Relaxed structures from a DFT study of these cases:
- butylphosphonic acid adsorbed on a disordered RuO2 layer on Ru(0001), with 3.8 OH per nm² (a model of ruthenium's native oxide)
- the reaction OH* + BuPO3H2 → O2P(OH)Bu* + H2O (BuPO3H2 = butylphosphonic acid) on a disordered RuO2 layer on Ru(0001), with 3.8 OH per nm² (a model of ruthenium's native oxide)
- the reaction BuPO3H2 → O2P(OH)Bu* + H* (by O-H scission; BuPO3H2 = butylphosphonic acid) on a disordered RuO2 layer on Ru(0001), with 3.8 OH per nm² (a model of ruthenium's native oxide)

They can include metastable forms and reference structures, such as a clean host or a free molecule. Learned potentials proposed many of the starting structures, and made any amorphous part.

A slab (C4H17O38PRu91, net moment 3.6 μB), relaxed in r2SCAN+rVV10 with the first 25 atoms held:
151
Lattice="13.485 0 0 -6.7425 11.6784 0 0 0 32.5" pbc="T T F"
Ru 1.348 0.779 6
Ru 4.045 0.779 6
Ru 6.742 0.779 6
Ru 9.44 0.779 6
Ru 12.136 0.779 6
Ru 0 3.114 6
Ru 2.697 3.114 6
Ru 5.394 3.114 6
Ru 8.091 3.114 6
Ru 10.788 3.114 6
Ru -1.348 5.45 6
Ru 1.348 5.45 6
Ru 4.045 5.45 6
Ru 6.742 5.45 6
Ru 9.44 5.45 6
Ru -2.697 7.786 6
Ru 0 7.786 6
Ru 2.697 7.786 6
Ru 5.394 7.786 6
Ru 8.091 7.786 6
Ru -4.045 10.121 6
Ru -1.348 10.121 6
Ru 1.348 10.121 6
Ru 4.045 10.121 6
Ru 6.742 10.121 6
Ru 5.383 1.561 8.028
Ru 1.337 3.9 8.027
Ru 4.033 3.902 8.039
Ru 9.433 3.878 8.013
Ru -2.679 6.225 8.021
Ru -0.018 6.244 8.033
Ru -4.043 8.543 8.041
Ru -1.349 8.566 8.046
Ru 1.358 8.571 8.049
Ru 6.743 8.556 8.018
Ru -5.373 10.919 8.034
Ru -2.701 10.892 8.032
Ru 0.004 1.54 8.068
Ru 8.099 1.549 8.062
Ru 10.783 1.545 8.075
Ru 2.666 1.568 8.074
Ru -1.36 3.897 8.058
Ru 6.744 3.882 8.058
Ru 2.731 6.24 8.056
Ru 5.41 6.209 8.075
Ru 8.074 6.238 8.053
Ru 4.072 8.588 8.071
Ru 0.007 10.89 8.064
Ru 2.713 10.886 8.1
Ru 5.395 10.913 8.065
Ru 9.439 5.42 10.031
Ru 1.346 5.533 10.031
Ru 6.681 0.755 10.101
Ru 4.032 0.87 10.096
Ru 5.387 3.09 10.104
Ru 8.093 3.057 10.11
Ru 10.743 3.095 10.06
Ru -0.035 3.19 10.076
Ru 2.599 3.172 10.141
Ru 6.774 5.357 10.143
Ru -2.693 7.735 10.088
Ru 5.428 7.692 10.15
Ru -0.014 7.8 10.114
Ru 2.779 7.795 10.117
Ru 8.168 7.777 10.126
Ru -3.979 10.06 10.097
Ru -1.305 10.134 10.135
Ru 6.831 10.258 10.058
Ru 1.31 0.843 10.221
Ru 9.431 0.849 10.197
Ru 12.164 0.81 10.184
Ru -1.304 5.443 10.167
Ru 4.104 5.454 10.162
Ru 1.248 10.02 10.187
Ru 4.263 10.051 10.281
O 2.623 10.789 11.377
O -0.584 4.295 11.771
O -2.768 9.869 11.823
O 8.856 2.167 11.939
O 9.502 5.124 11.946
O 6.563 0.572 12.014
O 3.978 1.319 11.97
O 1.187 6.123 11.995
O 2.229 3.491 12.108
O 5.691 7.387 12.056
O 8.455 7.638 12.125
O 2.983 7.984 12.093
O 11.906 1.089 12.21
Ru 6.833 8.915 12.232
O 5.108 9.944 12.193
O 1.294 1.026 12.258
Ru 4.1 3.285 12.338
O 6.882 4.802 12.27
Ru -3.918 11.513 12.338
Ru 6.836 2.468 12.447
O 4.148 5.3 12.41
Ru 6.533 11.342 12.363
Ru -3.013 8.028 12.636
Ru -2.145 5.514 12.708
Ru -0.271 7.544 12.674
Ru -0.853 10.415 12.731
Ru 1.737 9.447 12.786
O -5.388 10.251 12.91
O 10.973 3.666 13.247
Ru 0.852 4.578 13.154
Ru 8.254 5.859 13.254
Ru 2.648 6.465 13.258
O 5.316 2.733 13.549
Ru 5.8 5.965 13.482
O -1.453 8.713 13.598
Ru 12.057 2.121 13.794
Ru 9.297 2.773 13.751
O -0.546 5.857 13.786
O -3.393 6.529 13.829
O 0.65 10.623 13.803
O 1.282 7.869 13.852
O -2.442 11.275 13.85
O 0.12 3.039 14.047
H 4.576 0.498 14.085
H 7.708 0.752 14.073
O 7.634 1.723 14.218
O 3.193 10.087 14.154
O 8.427 4.277 14.33
O 7.14 7.028 14.329
O 12.93 0.315 14.426
O 4.261 6.835 14.549
O 2.239 4.94 14.625
H 0.289 0.487 14.866
O 10.548 1.947 14.871
H 6.403 4.123 15
O 5.688 4.778 14.973
H 4.209 6.143 15.235
H 1.778 5.292 15.4
H 5.181 11.258 15.384
H 3.884 8.014 15.573
P 3.313 10.076 15.669
H 0.586 9.283 15.799
H 8.45 0.046 16.079
O 4.583 10.867 16.093
H -0.683 11.391 16.14
O 3.433 8.62 16.224
H -1.916 9.207 16.15
C 1.952 10.783 16.581
C 0.72 9.877 16.706
C -0.552 10.676 16.961
C -1.78 9.784 17.067
H -2.686 10.369 17.231
H 0.887 9.162 17.516
H 2.347 11.056 17.564
H -1.683 9.079 17.897
H -0.435 11.274 17.872

A slab (C4H17O38PRu91, net moment 5.5 μB), relaxed in r2SCAN+rVV10 with the first 25 atoms held:
151
Lattice="13.485 0 0 -6.7425 11.6784 0 0 0 32.5" pbc="T T F"
Ru 1.348 0.779 6
Ru 4.045 0.779 6
Ru 6.742 0.779 6
Ru 9.44 0.779 6
Ru 12.136 0.779 6
Ru 0 3.114 6
Ru 2.697 3.114 6
Ru 5.394 3.114 6
Ru 8.091 3.114 6
Ru 10.788 3.114 6
Ru -1.348 5.45 6
Ru 1.348 5.45 6
Ru 4.045 5.45 6
Ru 6.742 5.45 6
Ru 9.44 5.45 6
Ru -2.697 7.786 6
Ru 0 7.786 6
Ru 2.697 7.786 6
Ru 5.394 7.786 6
Ru 8.091 7.786 6
Ru -4.045 10.121 6
Ru -1.348 10.121 6
Ru 1.348 10.121 6
Ru 4.045 10.121 6
Ru 6.742 10.121 6
Ru 2.676 1.574 8.045
Ru 5.393 1.569 8.038
Ru 1.337 3.896 8.018
Ru 4.034 3.895 8.044
Ru 9.432 3.881 8.016
Ru -2.683 6.23 8.031
Ru -0.022 6.245 8.032
Ru 1.355 8.564 8.025
Ru 6.746 8.559 8.022
Ru -5.383 10.9 8.037
Ru -2.697 10.901 8.037
Ru -0.001 10.9 8.047
Ru -0.001 1.54 8.059
Ru 8.101 1.55 8.061
Ru 10.785 1.538 8.072
Ru -1.362 3.894 8.052
Ru 6.742 3.885 8.058
Ru 2.731 6.236 8.054
Ru 5.407 6.206 8.075
Ru 8.073 6.238 8.06
Ru -4.044 8.554 8.077
Ru -1.355 8.565 8.056
Ru 4.071 8.588 8.073
Ru 2.719 10.89 8.096
Ru 5.398 10.907 8.087
Ru 9.432 5.418 10.044
Ru 1.342 5.514 10.022
Ru 1.354 0.773 10.103
Ru 4.022 0.826 10.069
Ru 6.691 0.753 10.103
Ru 2.594 3.146 10.138
Ru 5.382 3.087 10.123
Ru 8.086 3.055 10.111
Ru 10.745 3.089 10.053
Ru -0.035 3.184 10.06
Ru 6.761 5.358 10.146
Ru -2.67 7.733 10.138
Ru 5.421 7.69 10.146
Ru -0.007 7.803 10.11
Ru 2.775 7.779 10.111
Ru 8.149 7.769 10.146
Ru 1.258 10.031 10.125
Ru -3.965 10.108 10.118
Ru -1.294 10.15 10.107
Ru 6.823 10.223 10.102
Ru 9.434 0.848 10.195
Ru 12.174 0.819 10.195
Ru -1.305 5.428 10.152
Ru 4.09 5.428 10.159
Ru 4.241 10.04 10.297
O 2.608 10.759 11.375
O -0.623 4.206 11.756
O 8.872 2.173 11.938
O 6.583 0.534 12.013
O 3.916 1.166 12.017
O 9.435 5.102 11.959
O 1.177 6.019 11.987
O -3.085 10.068 11.968
O 1.295 0.783 12.107
O 2.172 3.381 12.102
O 5.639 7.359 12.052
O 2.999 7.851 12.079
O 11.866 1.086 12.208
O 8.352 7.633 12.158
Ru 4.038 3.155 12.346
O 6.844 4.766 12.286
Ru 6.756 8.891 12.3
O 4.992 9.915 12.263
Ru 6.839 2.433 12.424
O 4.112 5.2 12.411
Ru 6.446 11.296 12.41
Ru -0.287 7.453 12.611
Ru -3.177 8.143 12.638
Ru 1.706 9.294 12.605
Ru -2.226 5.509 12.683
Ru -0.845 10.403 12.723
Ru -3.915 11.605 12.956
Ru 0.782 4.497 13.148
O -5.574 10.223 13.144
O 10.946 3.713 13.347
Ru 8.181 5.843 13.268
Ru 2.627 6.378 13.262
O 5.318 2.667 13.516
Ru 5.725 5.932 13.486
O -1.495 8.665 13.466
O -0.59 5.815 13.742
O 0.745 10.485 13.69
Ru 11.975 2.098 13.818
Ru 9.259 2.783 13.77
O -3.435 6.579 13.77
O 1.259 7.774 13.777
O -2.204 11.2 14.047
H 7.746 0.721 14.055
O 0.058 2.975 14.054
O 7.617 1.681 14.201
H 4.845 0.407 14.306
O 7.056 7.003 14.345
O 2.614 1.417 14.369
O 8.369 4.272 14.365
O 4.224 6.916 14.449
O 12.771 0.276 14.48
O 2.083 4.944 14.731
O 10.472 1.922 14.905
H 5.308 11.428 14.852
H 6.345 4.134 15.018
O 5.592 4.745 14.977
H 4.174 6.498 15.323
H 1.54 5.434 15.366
H 0.363 0.441 15.517
H 2.235 3.557 15.659
H 5.146 1.929 15.816
P 2.329 1.381 15.865
O 1.093 0.526 16.231
O 2.146 2.853 16.353
H -2.877 11.383 16.446
H 7.586 2.268 16.625
H 6.402 0.032 16.726
C 3.66 0.706 16.839
C 4.917 1.583 16.831
C 6.135 0.859 17.395
H 4.719 2.492 17.408
C 7.324 1.793 17.572
H 3.279 0.576 17.856
H 8.204 1.257 17.93
H 7.096 2.583 18.293
H 5.871 0.402 18.356

A slab (C4H17O38PRu91, net moment 4.2 μB), relaxed in r2SCAN+rVV10 with the first 25 atoms held:
151
Lattice="13.485 0 0 -6.7425 11.6784 0 0 0 32.5" pbc="T T F"
Ru 1.348 0.779 6
Ru 4.045 0.779 6
Ru 6.742 0.779 6
Ru 9.44 0.779 6
Ru 12.136 0.779 6
Ru 0 3.114 6
Ru 2.697 3.114 6
Ru 5.394 3.114 6
Ru 8.091 3.114 6
Ru 10.788 3.114 6
Ru -1.348 5.45 6
Ru 1.348 5.45 6
Ru 4.045 5.45 6
Ru 6.742 5.45 6
Ru 9.44 5.45 6
Ru -2.697 7.786 6
Ru 0 7.786 6
Ru 2.697 7.786 6
Ru 5.394 7.786 6
Ru 8.091 7.786 6
Ru -4.045 10.121 6
Ru -1.348 10.121 6
Ru 1.348 10.121 6
Ru 4.045 10.121 6
Ru 6.742 10.121 6
Ru 5.384 1.562 8.036
Ru 1.342 3.896 8.027
Ru 4.04 3.89 8.05
Ru 9.438 3.883 7.999
Ru -2.68 6.226 8.022
Ru -0.02 6.241 8.035
Ru 8.074 6.238 8.049
Ru -4.044 8.546 8.038
Ru 1.354 8.564 8.035
Ru 6.74 8.56 8.016
Ru -5.379 10.913 8.036
Ru -2.703 10.895 8.04
Ru 0.003 1.54 8.067
Ru 8.102 1.546 8.056
Ru 10.785 1.545 8.069
Ru 2.674 1.577 8.083
Ru -1.359 3.895 8.057
Ru 6.739 3.885 8.065
Ru 2.73 6.228 8.06
Ru 5.404 6.208 8.075
Ru -1.348 8.571 8.05
Ru 4.07 8.586 8.067
Ru -0.001 10.887 8.051
Ru 2.711 10.888 8.1
Ru 5.392 10.914 8.072
Ru 9.438 5.415 10.032
Ru 1.332 5.525 10.035
Ru 6.691 0.747 10.105
Ru 4.035 0.873 10.118
Ru 5.438 3.065 10.135
Ru 8.074 3.062 10.092
Ru 10.736 3.09 10.056
Ru -0.035 3.189 10.071
Ru 6.77 5.372 10.136
Ru -2.696 7.737 10.085
Ru 5.414 7.686 10.149
Ru -0.017 7.793 10.109
Ru 2.77 7.788 10.101
Ru 8.157 7.781 10.121
Ru 1.248 10.024 10.14
Ru -4.008 10.075 10.095
Ru 6.816 10.254 10.068
Ru 1.323 0.816 10.196
Ru 12.169 0.809 10.187
Ru 9.446 0.851 10.196
Ru 2.602 3.167 10.185
Ru -1.311 5.44 10.17
Ru 4.109 5.431 10.181
Ru -1.304 10.122 10.155
Ru 4.247 10.048 10.28
O 2.605 10.766 11.38
O -0.633 4.262 11.776
O -2.726 9.866 11.788
O 6.602 0.511 12.02
O 3.985 1.285 12.003
O 8.996 2.158 11.973
O 9.488 5.1 11.951
O 1.146 6.095 12.002
O 2.098 3.471 12.076
O 5.635 7.397 12.061
O 8.424 7.66 12.123
O 2.963 7.958 12.071
O 1.286 0.977 12.24
O 11.887 1.124 12.211
O 6.869 4.879 12.217
Ru 6.786 8.924 12.244
O 5.046 9.958 12.232
Ru 6.942 2.402 12.352
Ru 3.964 3.236 12.419
Ru 6.493 11.356 12.385
Ru -3.928 11.484 12.362
O 4.084 5.273 12.451
Ru -3.025 8.04 12.628
Ru -2.183 5.513 12.719
Ru -0.306 7.504 12.669
Ru 1.679 9.383 12.661
Ru -0.822 10.404 12.792
O -5.432 10.247 12.911
Ru 0.789 4.568 13.173
Ru 8.224 5.887 13.233
O 5.499 2.844 13.349
Ru 2.614 6.465 13.265
O 10.979 3.721 13.396
Ru 5.755 6.007 13.453
O -1.464 8.689 13.598
Ru 12.027 2.1 13.839
Ru 9.305 2.789 13.803
O -0.583 5.866 13.807
O -3.43 6.545 13.822
O 1.265 7.853 13.82
O 0.746 10.547 13.809
O -2.51 11.111 13.836
O 0.067 3.032 14.073
H 7.763 0.739 14.154
O 7.629 1.705 14.251
O 3.137 2.546 14.293
O 8.37 4.283 14.324
O 7.108 7.042 14.321
H 4.448 0.219 14.376
O 12.853 0.292 14.395
O 4.244 6.992 14.421
O 2.091 5.072 14.695
H 5.428 11.426 14.809
O 10.514 1.909 14.925
O 5.791 4.822 15.037
H 6.648 4.361 15.083
H 1.809 0.216 15.189
H 5.767 1.741 15.228
H 4.179 6.655 15.325
H 1.57 5.517 15.38
H 7.194 9.786 15.517
O 4.965 1.381 15.659
P 3.709 2.391 15.682
H 4.868 4.244 15.793
C 2.17 0.15 16.22
H -3.677 11.2 16.208
O 4.149 3.681 16.389
H -5.087 9.111 16.6
C 7.518 9.758 16.56
C 2.528 1.552 16.718
H 1.641 2.195 16.731
H 0.194 0.101 17.052
H 6.731 9.283 17.147
C -5.647 11.158 17.067
H 2.937 1.529 17.732
H -5.316 11.112 18.11

A slab (C4H17O38PRu91, net moment 3.4 μB), relaxed in r2SCAN+rVV10 with the first 25 atoms held:
151
Lattice="13.485 0 0 -6.7425 11.6784 0 0 0 32.5" pbc="T T F"
Ru 1.348 0.779 6
Ru 4.045 0.779 6
Ru 6.742 0.779 6
Ru 9.44 0.779 6
Ru 12.136 0.779 6
Ru 0 3.114 6
Ru 2.697 3.114 6
Ru 5.394 3.114 6
Ru 8.091 3.114 6
Ru 10.788 3.114 6
Ru -1.348 5.45 6
Ru 1.348 5.45 6
Ru 4.045 5.45 6
Ru 6.742 5.45 6
Ru 9.44 5.45 6
Ru -2.697 7.786 6
Ru 0 7.786 6
Ru 2.697 7.786 6
Ru 5.394 7.786 6
Ru 8.091 7.786 6
Ru -4.045 10.121 6
Ru -1.348 10.121 6
Ru 1.348 10.121 6
Ru 4.045 10.121 6
Ru 6.742 10.121 6
Ru 5.386 1.563 8.027
Ru 1.34 3.904 8.03
Ru 4.045 3.9 8.049
Ru 9.425 3.877 8.024
Ru -2.673 6.22 8.03
Ru -0.021 6.24 8.045
Ru 8.082 6.242 8.038
Ru -4.043 8.546 8.036
Ru -1.347 8.566 8.045
Ru 1.347 8.568 8.028
Ru 6.742 8.559 8.017
Ru -5.376 10.917 8.034
Ru -2.707 10.891 8.037
Ru 0.006 1.536 8.07
Ru 10.779 1.536 8.08
Ru 2.67 1.564 8.069
Ru 8.101 1.553 8.079
Ru -1.356 3.901 8.055
Ru 6.751 3.872 8.064
Ru 2.72 6.23 8.05
Ru 5.397 6.22 8.061
Ru 4.072 8.595 8.069
Ru -0.005 10.891 8.056
Ru 2.711 10.889 8.104
Ru 5.388 10.916 8.062
Ru 9.429 5.409 10.032
Ru 1.349 5.52 10.049
Ru 6.815 10.249 10.05
Ru 6.674 0.747 10.099
Ru 4.038 0.867 10.108
Ru 5.379 3.087 10.113
Ru 10.737 3.095 10.06
Ru -0.023 3.171 10.066
Ru 2.615 3.161 10.129
Ru 6.762 5.404 10.091
Ru -2.699 7.726 10.081
Ru 5.415 7.71 10.148
Ru -0.007 7.794 10.12
Ru 2.755 7.794 10.081
Ru 8.153 7.786 10.121
Ru 1.241 10.024 10.14
Ru -3.999 10.06 10.099
Ru -1.314 10.119 10.15
Ru 1.311 0.825 10.211
Ru 12.166 0.839 10.201
Ru 9.425 0.865 10.236
Ru 8.098 3.046 10.16
Ru -1.305 5.454 10.243
Ru 4.09 5.462 10.151
Ru 4.236 10.07 10.279
O 2.576 10.755 11.393
O -0.742 4.133 11.761
O -2.749 9.828 11.823
O 9.458 4.979 11.94
O 6.517 0.516 12.011
O 4.014 1.295 11.992
O 8.942 2.09 11.998
O 1.248 5.929 12.047
O 2.952 7.977 12.045
O 2.254 3.407 12.097
O 6.763 5.078 12.078
O 5.602 7.48 12.087
O 8.422 7.668 12.148
O 1.327 1.023 12.237
O 11.979 1.205 12.168
Ru 6.793 8.978 12.241
O 5.07 10.025 12.222
Ru 6.516 11.427 12.344
Ru -3.91 11.493 12.341
Ru 4.133 3.244 12.369
O 4.141 5.291 12.396
Ru 6.969 2.279 12.603
Ru -0.242 7.338 12.629
Ru -3.008 7.953 12.602
Ru -2.223 5.342 12.737
Ru 1.641 9.357 12.657
Ru -0.861 10.386 12.761
O -5.421 10.287 12.891
Ru 0.752 4.312 13.128
Ru 8.179 5.881 13.124
Ru 2.726 6.498 13.253
Ru 5.762 6.081 13.446
O -1.412 8.597 13.489
O 5.395 2.69 13.59
O -0.554 5.684 13.748
O 10.97 3.722 13.818
O -3.45 6.454 13.779
O 1.278 7.796 13.804
O 0.695 10.511 13.8
O 0.101 2.794 13.926
O 8.045 3.956 13.904
O -2.49 11.189 13.875
Ru 9.48 2.436 14.007
H 7.804 0.47 14.14
Ru 11.908 1.973 14.053
H 4.516 0.394 14.176
O 10.358 0.833 14.306
O 7.736 1.448 14.284
O 12.95 0.224 14.368
O 7.195 6.949 14.377
O 2.195 4.89 14.479
O 4.279 7.032 14.483
H 5.409 3.99 14.722
H 7.483 4.026 14.707
H 5.587 11.282 14.774
O 5.748 4.864 14.979
H 1.759 5.178 15.291
H 4.241 6.575 15.337
O 9.465 2.898 15.983
H -0.65 7.648 15.974
H -2.344 8.108 16.007
O 11.94 2.35 16.056
H -1.307 5.182 16.15
H -2.992 5.641 16.158
C -1.484 7.884 16.64
C -2.136 5.452 16.813
P 10.716 2.782 16.854
H -1.228 8.791 17.19
C -1.786 6.724 17.577
H 10.129 0.89 17.708
C -2.451 4.286 17.75
O 10.439 1.746 18.029
H -0.926 6.529 18.227
H -2.618 6.987 18.24
H -1.616 4.084 18.429
H 10.155 4.495 18.367

A slab (C4H17O38PRu91, net moment 2.9 μB), relaxed in r2SCAN+rVV10 with the first 25 atoms held:
151
Lattice="13.485 0 0 -6.7425 11.6784 0 0 0 32.5" pbc="T T F"
Ru 1.348 0.779 6
Ru 4.045 0.779 6
Ru 6.742 0.779 6
Ru 9.44 0.779 6
Ru 12.136 0.779 6
Ru 0 3.114 6
Ru 2.697 3.114 6
Ru 5.394 3.114 6
Ru 8.091 3.114 6
Ru 10.788 3.114 6
Ru -1.348 5.45 6
Ru 1.348 5.45 6
Ru 4.045 5.45 6
Ru 6.742 5.45 6
Ru 9.44 5.45 6
Ru -2.697 7.786 6
Ru 0 7.786 6
Ru 2.697 7.786 6
Ru 5.394 7.786 6
Ru 8.091 7.786 6
Ru -4.045 10.121 6
Ru -1.348 10.121 6
Ru 1.348 10.121 6
Ru 4.045 10.121 6
Ru 6.742 10.121 6
Ru 2.676 1.575 8.045
Ru 5.392 1.569 8.037
Ru 1.337 3.896 8.018
Ru 4.034 3.894 8.044
Ru 9.432 3.881 8.015
Ru -2.683 6.23 8.03
Ru -0.021 6.245 8.032
Ru 1.355 8.564 8.025
Ru 6.746 8.559 8.023
Ru -5.382 10.9 8.038
Ru -2.696 10.901 8.037
Ru -0.002 10.899 8.046
Ru -0.001 1.539 8.06
Ru 8.102 1.55 8.059
Ru 10.786 1.538 8.071
Ru -1.362 3.894 8.051
Ru 6.742 3.885 8.059
Ru 2.731 6.236 8.054
Ru 5.407 6.206 8.075
Ru 8.073 6.238 8.06
Ru -4.044 8.554 8.077
Ru -1.355 8.565 8.056
Ru 4.07 8.587 8.074
Ru 2.719 10.89 8.096
Ru 5.398 10.907 8.087
Ru 9.433 5.419 10.044
Ru 1.341 5.513 10.022
Ru 1.353 0.774 10.103
Ru 4.021 0.827 10.07
Ru 6.693 0.753 10.099
Ru 2.592 3.144 10.143
Ru 5.387 3.086 10.124
Ru 8.082 3.054 10.11
Ru 10.743 3.089 10.052
Ru -0.037 3.183 10.061
Ru 6.761 5.359 10.146
Ru -2.67 7.731 10.137
Ru 5.42 7.688 10.148
Ru -0.008 7.803 10.111
Ru 2.775 7.778 10.114
Ru 8.148 7.769 10.145
Ru 1.258 10.032 10.123
Ru -3.966 10.108 10.12
Ru -1.295 10.152 10.107
Ru 6.823 10.223 10.101
Ru 12.174 0.82 10.196
Ru 9.434 0.85 10.195
Ru -1.306 5.428 10.152
Ru 4.089 5.428 10.159
Ru 4.24 10.039 10.295
O 2.609 10.761 11.373
O -0.627 4.204 11.758
O 8.879 2.173 11.942
O 6.588 0.533 12.01
O 3.916 1.169 12.013
O 9.435 5.1 11.959
O 1.176 6.017 11.987
O -3.075 10.073 11.971
O 1.292 0.784 12.109
O 2.168 3.383 12.104
O 5.635 7.358 12.055
O 2.999 7.846 12.082
O 11.864 1.09 12.208
O 8.346 7.633 12.16
Ru 4.036 3.164 12.343
O 6.843 4.767 12.285
Ru 6.751 8.892 12.297
O 4.988 9.914 12.259
Ru 6.843 2.431 12.421
O 4.11 5.202 12.411
Ru 6.441 11.297 12.41
Ru -0.288 7.451 12.609
Ru -3.182 8.145 12.633
Ru 1.711 9.294 12.598
Ru -2.227 5.507 12.683
Ru -0.842 10.408 12.724
Ru -3.92 11.605 12.948
Ru 0.779 4.495 13.149
O -5.579 10.221 13.14
Ru 8.181 5.841 13.268
Ru 2.625 6.376 13.264
O 10.945 3.719 13.364
O 5.317 2.658 13.505
Ru 5.725 5.931 13.487
O -1.498 8.668 13.454
O -0.592 5.816 13.743
O 0.747 10.481 13.687
Ru 11.972 2.099 13.822
Ru 9.258 2.783 13.777
O -3.438 6.581 13.766
O 1.258 7.777 13.773
O -2.196 11.214 14.04
H 7.745 0.719 14.059
O 0.057 2.973 14.057
O 7.614 1.679 14.202
H 4.852 0.427 14.278
O 2.612 1.408 14.37
O 8.363 4.271 14.367
O 7.056 6.996 14.351
O 12.767 0.275 14.479
O 4.223 6.914 14.451
O 2.079 4.942 14.732
H 5.303 11.427 14.849
O 10.469 1.916 14.908
H 6.35 4.135 15.015
O 5.589 4.737 14.972
H 4.173 6.496 15.324
H 1.537 5.432 15.368
H 0.365 0.428 15.519
H 2.225 3.547 15.659
H 5.128 1.962 15.816
P 2.327 1.371 15.866
O 1.097 0.507 16.231
O 2.129 2.843 16.352
H -2.855 11.395 16.437
H 7.568 2.335 16.62
H 6.417 0.083 16.723
C 3.666 0.711 16.838
C 4.908 1.609 16.831
C 6.138 0.905 17.393
H 4.695 2.511 17.412
C 7.312 1.859 17.568
H 3.289 0.569 17.855
H 8.2 1.339 17.929
H 7.07 2.647 18.285
H 5.885 0.444 18.354

A slab (C4H17O38PRu91, net moment 4 μB), relaxed in r2SCAN+rVV10 with the first 25 atoms held:
151
Lattice="13.485 0 0 -6.7425 11.6784 0 0 0 32.5" pbc="T T F"
Ru 1.348 0.779 6
Ru 4.045 0.779 6
Ru 6.742 0.779 6
Ru 9.44 0.779 6
Ru 12.136 0.779 6
Ru 0 3.114 6
Ru 2.697 3.114 6
Ru 5.394 3.114 6
Ru 8.091 3.114 6
Ru 10.788 3.114 6
Ru -1.348 5.45 6
Ru 1.348 5.45 6
Ru 4.045 5.45 6
Ru 6.742 5.45 6
Ru 9.44 5.45 6
Ru -2.697 7.786 6
Ru 0 7.786 6
Ru 2.697 7.786 6
Ru 5.394 7.786 6
Ru 8.091 7.786 6
Ru -4.045 10.121 6
Ru -1.348 10.121 6
Ru 1.348 10.121 6
Ru 4.045 10.121 6
Ru 6.742 10.121 6
Ru 5.388 1.56 8.03
Ru 1.336 3.897 8.024
Ru 4.037 3.902 8.039
Ru 9.433 3.88 8.011
Ru -2.681 6.225 8.022
Ru -0.02 6.245 8.033
Ru -4.044 8.545 8.041
Ru 1.354 8.567 8.037
Ru 6.743 8.559 8.018
Ru -5.375 10.915 8.039
Ru -2.701 10.888 8.039
Ru 0.003 1.54 8.069
Ru 8.099 1.547 8.066
Ru 10.783 1.543 8.072
Ru 2.669 1.565 8.069
Ru -1.36 3.895 8.058
Ru 6.744 3.881 8.061
Ru 2.731 6.238 8.052
Ru 5.411 6.21 8.074
Ru 8.074 6.238 8.055
Ru -1.346 8.571 8.051
Ru 4.074 8.589 8.071
Ru -0.002 10.892 8.059
Ru 2.713 10.888 8.102
Ru 5.393 10.914 8.071
Ru 9.44 5.418 10.036
Ru 1.344 5.528 10.024
Ru 6.687 0.753 10.112
Ru 4.036 0.868 10.098
Ru 5.385 3.087 10.108
Ru 8.09 3.058 10.112
Ru 10.739 3.09 10.056
Ru -0.033 3.187 10.078
Ru 2.606 3.166 10.131
Ru 6.774 5.361 10.145
Ru -2.69 7.737 10.089
Ru -0.016 7.796 10.111
Ru 2.776 7.794 10.105
Ru 8.163 7.78 10.128
Ru 1.25 10.028 10.148
Ru -3.993 10.065 10.107
Ru 6.824 10.251 10.066
Ru 1.312 0.829 10.201
Ru 12.17 0.812 10.189
Ru 9.436 0.85 10.201
Ru -1.303 5.442 10.166
Ru 4.103 5.454 10.158
Ru 5.425 7.692 10.153
Ru -1.301 10.127 10.16
Ru 4.253 10.051 10.285
O 2.606 10.769 11.387
O -0.619 4.29 11.774
O -2.723 9.89 11.815
O 6.59 0.564 12.036
O 3.99 1.296 11.975
O 8.911 2.198 11.957
O 9.508 5.112 11.955
O 1.187 6.107 11.98
O 2.225 3.461 12.076
O 5.685 7.38 12.06
O 8.441 7.654 12.129
O 2.987 7.966 12.085
O 1.289 1 12.241
O 11.891 1.114 12.215
Ru 6.807 8.921 12.247
O 5.066 9.954 12.234
Ru 4.096 3.26 12.341
O 6.885 4.804 12.274
Ru 6.876 2.462 12.441
O 4.151 5.284 12.382
Ru 6.51 11.353 12.381
Ru -3.921 11.5 12.354
Ru -3.003 8.047 12.629
Ru -2.155 5.517 12.712
Ru -0.28 7.501 12.677
Ru 1.686 9.373 12.671
Ru -0.808 10.449 12.797
O -5.415 10.252 12.907
Ru 0.872 4.561 13.123
Ru 2.657 6.439 13.247
Ru 8.247 5.868 13.251
O 11.009 3.71 13.358
O 5.359 2.745 13.508
Ru 5.78 5.972 13.478
O -1.439 8.707 13.59
Ru 12.071 2.107 13.817
Ru 9.325 2.8 13.788
O -0.534 5.835 13.77
O -3.403 6.552 13.818
O 1.297 7.829 13.816
O 0.762 10.559 13.805
O -2.469 11.233 13.863
O 0.188 2.972 14.014
H 7.753 0.776 14.126
H 4.447 0.447 14.205
O 7.661 1.747 14.219
O 7.119 7.021 14.34
O 12.94 0.324 14.384
O 8.425 4.293 14.353
O 4.27 6.973 14.413
O 2.355 4.837 14.463
H 1.689 2.107 14.58
H 5.557 11.449 14.848
O 2.601 1.881 14.875
O 10.553 1.907 14.883
O 5.712 4.757 14.997
H 6.566 4.293 15.069
H 4.194 6.636 15.317
H 2.121 4.664 15.432
H -5.041 11.209 15.466
H 4.781 3.578 15.721
H 7.187 9.128 15.832
P 2.937 2.49 16.322
O 4.468 2.796 16.259
C -5.083 10.816 16.484
O 2.041 3.635 16.65
C 7.212 9.877 16.627
H -4.156 10.253 16.636
H 6.268 10.432 16.608
H 0.725 0.916 17.276
H 3.761 0.531 17.35
C 1.602 0.291 17.482
C 2.874 1.151 17.508
H 7.242 9.343 17.58
H 3 1.641 18.478
H -5.292 11.56 18.485
